Relaxed crystal structures

ScBr2F (Immm), relaxed in r2SCAN+rVV10:
{"group": "Immm", "cell": {"a": 3.795, "b": 4.014, "c": 12.886}, "sites": [["Sc", "2a", 0, 0, 0], ["Br", "4j", 0.5, 0, 0.1434], ["F", "2d", 0.5, 0, 0.5]]}

SnBrF (P4/nmm), relaxed in r2SCAN+rVV10:
{"group": "P4/nmm", "origin": 1, "cell": {"a": 4.056, "c": 7.762}, "sites": [["Sn", "2c", 0, 0.5, 0.1858], ["Br", "2c", 0, 0.5, 0.6565], ["F", "2a", 0, 0, 0]]}

HfBr2F (C2/m), relaxed in r2SCAN+rVV10:
{"group": "C2/m", "cell": {"a": 14.063, "b": 4.119, "c": 7.087, "beta": 105.38}, "sites": [["Hf", "4i", -0.0003, 0, 0.2147], ["Br", "4i", 0.158, 0, 0.0846], ["Br", "4i", 0.1336, 0, 0.5694], ["F", "4i", -0.0007, 0.5, 0.2212]]}

ScHfBr4F2 (Cmmm), relaxed in r2SCAN+rVV10:
{"group": "Cmmm", "cell": {"a": 7.305, "b": 26.455, "c": 4.074}, "sites": [["Sc", "4i", 0, 0.2495, 0], ["Hf", "4h", 0.2129, 0, 0.5], ["Br", "4j", 0, 0.0801, 0.5], ["Br", "4j", 0, 0.4332, 0.5], ["Br", "8p", 0.248, 0.3214, 0], ["F", "4g", 0.2201, 0, 0], ["F", "4j", 0, 0.2493, 0.5]]}

ScZrBr4F2 (Cmmm), relaxed in r2SCAN+rVV10:
{"group": "Cmmm", "cell": {"a": 7.375, "b": 26.384, "c": 4.098}, "sites": [["Sc", "4i", 0, 0.2494, 0], ["Zr", "4h", 0.2149, 0, 0.5], ["Br", "4j", 0, 0.0805, 0.5], ["Br", "4j", 0, 0.4321, 0.5], ["Br", "8p", 0.248, 0.3211, 0], ["F", "4g", 0.2187, 0, 0], ["F", "4j", 0, 0.2492, 0.5]]}

Cs2PdBr4F2 (I4/mmm), relaxed in r2SCAN+rVV10:
{"group": "I4/mmm", "cell": {"a": 7.105, "c": 10.686}, "sites": [["Cs", "4d", 0, 0.5, 0.25], ["Pd", "2a", 0, 0, 0], ["Br", "8h", 0.2458, 0.2458, 0], ["F", "4e", 0, 0, 0.1823]]}

ScHfBr4F2 (P-1), relaxed in r2SCAN+rVV10:
{"group": "P-1", "cell": {"a": 7.302, "b": 8.129, "c": 7.166, "alpha": 73.49, "beta": 74.98, "gamma": 89.96}, "sites": [["Hf", "2i", 0.2146, -0.0001, 0.0007], ["Sc", "2i", 0.2471, 0.4998, 0.0011], ["F", "2i", 0.2314, 0.2492, 0.0038], ["F", "2i", 0.2326, 0.7501, -0.001], ["Br", "2i", 0.9175, 0.9178, 0.3192], ["Br", "2i", 0.4324, 0.9311, 0.2687], ["Br", "2i", 0.9256, 0.4293, 0.2892], ["Br", "2i", 0.4293, 0.4313, 0.2823]]}

HfZrBr4F2 (P2/m), relaxed in r2SCAN+rVV10:
{"group": "P2/m", "cell": {"a": 14.036, "b": 4.14, "c": 7.142, "beta": 105.47}, "sites": [["Hf", "2m", 0.9997, 0, 0.2141], ["Br", "2m", 0.1579, 0, 0.0842], ["Br", "2m", 0.1329, 0, 0.5688], ["F", "2n", 0.9994, 0.5, 0.2199], ["Zr", "2n", 0.4996, 0.5, 0.2169], ["Br", "2n", 0.6586, 0.5, 0.0848], ["Br", "2n", 0.6362, 0.5, 0.5704], ["F", "2m", 0.4992, 0, 0.2202]]}
